Relaxed structures from a DFT study of CH2OH adsorbed on Rh(111) precovered with 3.0 CH2CHCH2 per nm²

They can include metastable forms and reference structures, such as a clean host or a free molecule. Learned potentials proposed many of the starting structures, and made any amorphous part.

A slab (C10H18ORh64), relaxed in rev-vdW-DF2 with the first 32 atoms held:
93
Lattice="10.7803 0 0 -5.3901 9.336 0 0 0 22.5" pbc="T T F"
Rh 0 1.556 6
Rh 2.695 1.556 6
Rh 5.39 1.556 6
Rh 8.085 1.556 6
Rh -1.347 3.89 6
Rh 1.347 3.89 6
Rh 4.043 3.89 6
Rh 6.738 3.89 6
Rh -2.695 6.224 6
Rh 0 6.224 6
Rh 2.695 6.224 6
Rh 5.39 6.224 6
Rh -4.043 8.558 6
Rh -1.348 8.558 6
Rh 1.348 8.558 6
Rh 4.043 8.558 6
Rh 1.347 0.778 8.2
Rh 4.043 0.778 8.2
Rh 6.738 0.778 8.2
Rh 9.433 0.778 8.2
Rh 0 3.112 8.2
Rh 2.695 3.112 8.2
Rh 5.39 3.112 8.2
Rh 8.085 3.112 8.2
Rh -1.347 5.446 8.2
Rh 1.347 5.446 8.2
Rh 4.043 5.446 8.2
Rh 6.738 5.446 8.2
Rh -2.695 7.78 8.2
Rh 0 7.78 8.2
Rh 2.695 7.78 8.2
Rh 5.39 7.78 8.2
Rh 2.68 0.004 10.379
Rh 5.4 0.007 10.362
Rh 8.1 0.001 10.382
Rh 10.771 0.004 10.382
Rh 4.046 2.33 10.357
Rh 6.734 2.337 10.384
Rh 9.422 2.345 10.357
Rh 1.34 2.353 10.366
Rh -0.009 4.66 10.394
Rh 2.687 4.67 10.386
Rh 5.394 4.671 10.381
Rh 8.074 4.665 10.385
Rh -1.345 7.017 10.382
Rh 1.351 6.993 10.361
Rh 4.033 7.005 10.398
Rh 6.725 7.014 10.36
Rh 8.06 1.548 12.499
Rh -0.015 1.593 12.492
Rh 2.668 1.57 12.488
Rh 4.046 3.874 12.501
Rh -0.033 6.233 12.504
Rh 5.381 6.221 12.5
Rh -2.707 6.253 12.499
Rh 1.351 8.543 12.502
Rh 5.345 1.518 12.65
Rh -1.391 3.901 12.632
Rh 2.68 6.211 12.619
Rh -1.345 8.548 12.562
Rh -4.056 8.578 12.635
Rh 1.345 3.883 12.73
Rh 6.699 3.892 12.725
Rh 4.035 8.584 12.739
C 5.096 0.962 14.621
C 7.537 3.472 14.726
C -1.87 3.964 14.693
C 1.415 4.837 14.731
C 2.492 5.822 14.687
C 4.941 8.192 14.742
C -4.436 8.604 14.709
O -1.185 9.149 14.748
H 3.282 0.151 14.764
C 1.635 3.433 14.806
C 6.39 4.313 14.801
C 3.847 9.101 14.807
H 7.403 2.406 14.949
H 6.056 0.622 15.036
H 9.458 0.822 15.002
H 2.651 3.079 15.019
H -1.766 5.01 15.022
H 0.415 5.218 14.964
H 3.462 5.435 15.034
H 6.539 5.373 15.033
H 4.747 7.142 14.983
H 1.116 0.294 15.081
H 4.689 1.799 15.212
H 0.845 2.784 15.191
H -1.147 3.3 15.186
H 5.448 3.897 15.169
H 2.231 6.78 15.154
H -3.747 7.881 15.17
H 2.891 8.76 15.212

A slab (C10H18ORh64), relaxed in rev-vdW-DF2 with the first 32 atoms held:
93
Lattice="10.7803 0 0 -5.3901 9.336 0 0 0 22.5" pbc="T T F"
Rh 0 1.556 6
Rh 2.695 1.556 6
Rh 5.39 1.556 6
Rh 8.085 1.556 6
Rh -1.347 3.89 6
Rh 1.347 3.89 6
Rh 4.043 3.89 6
Rh 6.738 3.89 6
Rh -2.695 6.224 6
Rh 0 6.224 6
Rh 2.695 6.224 6
Rh 5.39 6.224 6
Rh -4.043 8.558 6
Rh -1.348 8.558 6
Rh 1.348 8.558 6
Rh 4.043 8.558 6
Rh 1.347 0.778 8.2
Rh 4.043 0.778 8.2
Rh 6.738 0.778 8.2
Rh 9.433 0.778 8.2
Rh 0 3.112 8.2
Rh 2.695 3.112 8.2
Rh 5.39 3.112 8.2
Rh 8.085 3.112 8.2
Rh -1.347 5.446 8.2
Rh 1.347 5.446 8.2
Rh 4.043 5.446 8.2
Rh 6.738 5.446 8.2
Rh -2.695 7.78 8.2
Rh 0 7.78 8.2
Rh 2.695 7.78 8.2
Rh 5.39 7.78 8.2
Rh 9.419 2.345 10.342
Rh 5.387 0.004 10.383
Rh 1.346 2.345 10.374
Rh 4.051 2.334 10.359
Rh 6.722 2.341 10.382
Rh -0.006 4.673 10.386
Rh 2.695 4.654 10.37
Rh 5.39 4.681 10.399
Rh 8.062 4.686 10.416
Rh -1.343 6.998 10.388
Rh 1.334 7 10.358
Rh 4.038 7.004 10.386
Rh 6.732 6.996 10.373
Rh -2.696 9.327 10.37
Rh 2.688 9.328 10.377
Rh 5.372 9.333 10.36
Rh 8.095 1.547 12.499
Rh -0.024 1.56 12.495
Rh 2.684 1.556 12.508
Rh -1.37 3.873 12.507
Rh 4.023 3.895 12.499
Rh 2.677 6.217 12.481
Rh 1.316 8.548 12.508
Rh -4.068 8.596 12.48
Rh 5.379 1.544 12.611
Rh -2.695 6.235 12.568
Rh 0.016 6.202 12.637
Rh -1.386 8.561 12.636
Rh 1.341 3.857 12.725
Rh 6.74 3.871 12.731
Rh 5.353 6.248 12.652
Rh 4.01 8.581 12.737
C -1.794 8.27 14.63
C 5.544 1.824 14.693
C 5.883 3.242 14.735
C 1.321 4.751 14.737
C 0.273 5.768 14.696
C 4.964 6.617 14.704
H -3.49 7.265 14.733
C 4.754 8.067 14.749
C 1.088 3.351 14.799
C 7.211 3.745 14.816
O -2.54 7.036 14.818
C 3.476 8.69 14.806
H 0.074 2.989 15.007
H 8.018 3.029 15.013
H 5.06 3.933 14.951
H 2.333 5.098 14.972
H 4.067 6.049 14.99
H 2.596 8.075 15.033
H 5.621 8.699 14.987
H -2.378 9.112 15.037
H 6.334 1.147 15.051
H 4.563 1.582 15.122
H -0.709 5.431 15.056
H 8.801 0.387 15.161
H 1.888 2.695 15.155
H 7.394 4.742 15.222
H 0.577 6.719 15.154
H -0.85 8.156 15.176
H 5.825 6.25 15.285

A slab (C10H18ORh64), relaxed in rev-vdW-DF2 with the first 32 atoms held:
93
Lattice="10.7803 0 0 -5.3901 9.336 0 0 0 22.5" pbc="T T F"
Rh 0 1.556 6
Rh 2.695 1.556 6
Rh 5.39 1.556 6
Rh 8.085 1.556 6
Rh -1.347 3.89 6
Rh 1.347 3.89 6
Rh 4.043 3.89 6
Rh 6.738 3.89 6
Rh -2.695 6.224 6
Rh 0 6.224 6
Rh 2.695 6.224 6
Rh 5.39 6.224 6
Rh -4.043 8.558 6
Rh -1.348 8.558 6
Rh 1.348 8.558 6
Rh 4.043 8.558 6
Rh 1.347 0.778 8.2
Rh 4.043 0.778 8.2
Rh 6.738 0.778 8.2
Rh 9.433 0.778 8.2
Rh 0 3.112 8.2
Rh 2.695 3.112 8.2
Rh 5.39 3.112 8.2
Rh 8.085 3.112 8.2
Rh -1.347 5.446 8.2
Rh 1.347 5.446 8.2
Rh 4.043 5.446 8.2
Rh 6.738 5.446 8.2
Rh -2.695 7.78 8.2
Rh 0 7.78 8.2
Rh 2.695 7.78 8.2
Rh 5.39 7.78 8.2
Rh 5.398 -0.001 10.368
Rh 4.046 2.327 10.357
Rh 6.734 2.333 10.375
Rh 9.421 2.346 10.353
Rh 1.344 2.351 10.364
Rh -0.01 4.665 10.381
Rh 2.688 4.669 10.389
Rh 5.395 4.677 10.368
Rh 8.074 4.676 10.38
Rh -4.044 7.008 10.386
Rh -1.351 7.011 10.399
Rh 1.349 6.989 10.363
Rh 4.044 7.001 10.401
Rh -2.709 9.332 10.379
Rh 2.711 9.33 10.377
Rh 5.387 9.331 10.385
Rh 8.065 1.54 12.5
Rh -0.023 1.598 12.486
Rh 2.675 1.571 12.486
Rh 4.058 3.867 12.507
Rh -0.005 6.237 12.5
Rh 5.391 6.198 12.51
Rh 1.358 8.537 12.5
Rh 6.7 3.839 12.615
Rh -1.394 3.894 12.622
Rh -2.692 6.235 12.61
Rh 2.699 6.202 12.625
Rh -4.056 8.596 12.637
Rh -1.341 8.555 12.563
Rh 5.355 1.517 12.655
Rh 1.342 3.882 12.723
Rh 4.037 8.573 12.734
C 5.112 0.983 14.627
C 7.322 3.576 14.624
C -2.225 4.363 14.613
C 1.394 4.853 14.722
C -2.381 5.819 14.655
C 2.527 5.772 14.69
C 4.931 8.248 14.744
C -4.478 8.754 14.703
H 3.296 0.18 14.769
C 1.509 3.438 14.812
C 3.783 9.089 14.798
O -1.173 9.173 14.758
H 7.44 2.527 14.928
H 0.416 5.301 14.933
H 0.993 0.474 15.007
H 6.074 0.647 15.043
H 9.328 0.822 14.989
H 3.477 5.324 15.02
H -1.526 6.395 15.034
H 4.808 7.189 14.998
H 2.487 3.009 15.056
H -1.332 3.917 15.084
H 6.455 4.044 15.121
H -3.329 6.151 15.109
H 4.708 1.833 15.202
H 0.656 2.858 15.175
H 2.326 6.735 15.176
H -3.751 8.118 15.223
H 2.844 8.696 15.194

A slab (C10H18ORh64), relaxed in rev-vdW-DF2 with the first 32 atoms held:
93
Lattice="10.7803 0 0 -5.3901 9.336 0 0 0 22.5" pbc="T T F"
Rh 0 1.556 6
Rh 2.695 1.556 6
Rh 5.39 1.556 6
Rh 8.085 1.556 6
Rh -1.347 3.89 6
Rh 1.347 3.89 6
Rh 4.043 3.89 6
Rh 6.738 3.89 6
Rh -2.695 6.224 6
Rh 0 6.224 6
Rh 2.695 6.224 6
Rh 5.39 6.224 6
Rh -4.043 8.558 6
Rh -1.348 8.558 6
Rh 1.348 8.558 6
Rh 4.043 8.558 6
Rh 1.347 0.778 8.2
Rh 4.043 0.778 8.2
Rh 6.738 0.778 8.2
Rh 9.433 0.778 8.2
Rh 0 3.112 8.2
Rh 2.695 3.112 8.2
Rh 5.39 3.112 8.2
Rh 8.085 3.112 8.2
Rh -1.347 5.446 8.2
Rh 1.347 5.446 8.2
Rh 4.043 5.446 8.2
Rh 6.738 5.446 8.2
Rh -2.695 7.78 8.2
Rh 0 7.78 8.2
Rh 2.695 7.78 8.2
Rh 5.39 7.78 8.2
Rh 1.331 7.018 10.343
Rh 0.005 0.013 10.382
Rh 5.369 0.009 10.392
Rh 8.077 0.012 10.359
Rh 1.343 2.334 10.387
Rh 4.052 2.345 10.412
Rh 6.731 2.33 10.385
Rh 9.426 2.326 10.397
Rh -2.692 4.674 10.374
Rh -0.004 4.656 10.357
Rh 2.688 4.659 10.374
Rh 5.391 4.673 10.361
Rh -4.041 7.003 10.386
Rh -1.367 7.006 10.382
Rh 4.053 7.006 10.362
Rh -2.697 9.332 10.361
Rh 2.704 1.54 12.503
Rh -1.368 3.89 12.496
Rh 6.73 3.906 12.491
Rh 0.02 6.222 12.497
Rh 2.646 6.261 12.479
Rh -4.083 8.544 12.505
Rh 1.336 8.537 12.504
Rh 4.019 8.559 12.511
Rh 8.065 1.556 12.618
Rh 1.338 3.89 12.635
Rh 4.031 3.913 12.558
Rh 5.333 6.215 12.639
Rh -1.376 8.534 12.622
Rh 0.013 1.546 12.725
Rh 5.374 1.564 12.726
Rh -2.696 6.204 12.724
H 3.102 5.157 14.604
C 4.941 5.878 14.637
C 6.312 1.05 14.716
C 7.685 1.534 14.69
C 0.12 2.472 14.739
C 1.166 3.493 14.703
C -2.63 7.071 14.736
C -1.604 8.112 14.686
C 0.389 1.076 14.786
C 5.192 1.915 14.824
O 4.002 4.797 14.805
C -2.318 5.682 14.774
H 0.783 9.315 14.902
H 1.423 0.758 14.971
H -0.888 2.809 14.997
H 2.147 3.136 15.049
H -1.275 5.396 14.959
H -3.644 7.386 15.007
H -0.618 7.768 15.034
H 8.411 0.843 15.134
H 7.797 2.564 15.06
H 5.373 2.964 15.069
H 5.855 5.552 15.15
H 4.541 6.8 15.09
H 10.416 0.39 15.18
H 4.243 1.533 15.206
H 0.88 4.441 15.183
H 7.731 4.97 15.163
H -1.906 9.05 15.166

A slab (C9H15Rh64), relaxed in rev-vdW-DF2 with the first 32 atoms held:
88
Lattice="10.7803 0 0 -5.3901 9.336 0 0 0 22.5" pbc="T T F"
Rh 0 1.556 6
Rh 2.695 1.556 6
Rh 5.39 1.556 6
Rh 8.085 1.556 6
Rh -1.347 3.89 6
Rh 1.347 3.89 6
Rh 4.043 3.89 6
Rh 6.738 3.89 6
Rh -2.695 6.224 6
Rh 0 6.224 6
Rh 2.695 6.224 6
Rh 5.39 6.224 6
Rh -4.043 8.558 6
Rh -1.348 8.558 6
Rh 1.348 8.558 6
Rh 4.043 8.558 6
Rh 1.347 0.778 8.2
Rh 4.043 0.778 8.2
Rh 6.738 0.778 8.2
Rh 9.433 0.778 8.2
Rh 0 3.112 8.2
Rh 2.695 3.112 8.2
Rh 5.39 3.112 8.2
Rh 8.085 3.112 8.2
Rh -1.347 5.446 8.2
Rh 1.347 5.446 8.2
Rh 4.043 5.446 8.2
Rh 6.738 5.446 8.2
Rh -2.695 7.78 8.2
Rh 0 7.78 8.2
Rh 2.695 7.78 8.2
Rh 5.39 7.78 8.2
Rh 4.033 2.34 10.345
Rh 2.672 0.003 10.373
Rh 5.394 0 10.358
Rh 10.771 0.004 10.386
Rh -1.351 2.342 10.359
Rh 6.74 2.345 10.37
Rh 1.336 2.354 10.376
Rh -0.008 4.66 10.398
Rh 2.682 4.68 10.386
Rh 5.396 4.679 10.382
Rh 8.077 4.665 10.387
Rh -1.346 6.992 10.356
Rh 1.354 6.992 10.367
Rh 4.031 7.007 10.399
Rh 6.725 7.012 10.36
Rh 2.711 9.334 10.393
Rh 5.362 1.543 12.508
Rh -0.009 1.591 12.498
Rh 2.7 1.55 12.506
Rh 8.057 1.552 12.503
Rh 4.051 3.87 12.498
Rh -0.04 6.249 12.51
Rh 5.381 6.223 12.504
Rh -2.703 6.263 12.506
Rh -1.353 8.565 12.521
Rh 1.318 8.564 12.523
Rh -1.387 3.903 12.633
Rh 2.678 6.218 12.62
Rh -4.04 8.578 12.626
Rh 1.354 3.881 12.723
Rh 6.7 3.895 12.72
Rh 4.034 8.589 12.736
C 7.545 3.397 14.712
C -1.872 3.917 14.694
C 1.434 4.826 14.734
C 2.508 5.813 14.688
C 4.997 8.193 14.743
C -4.387 8.612 14.703
C 1.65 3.422 14.8
C 6.381 4.211 14.81
C 3.896 9.092 14.811
H 7.423 2.32 14.899
H 1.19 0.303 15.047
H 9.503 0.814 15.004
H 2.663 3.055 15
H -1.79 4.958 15.04
H 0.434 5.206 14.967
H 3.481 5.427 15.025
H 4.808 7.139 14.975
H 6.505 5.266 15.08
H -3.676 7.896 15.135
H 0.858 2.775 15.183
H -1.136 3.259 15.174
H 5.449 3.754 15.156
H 2.249 6.771 15.156
H 2.942 8.75 15.221
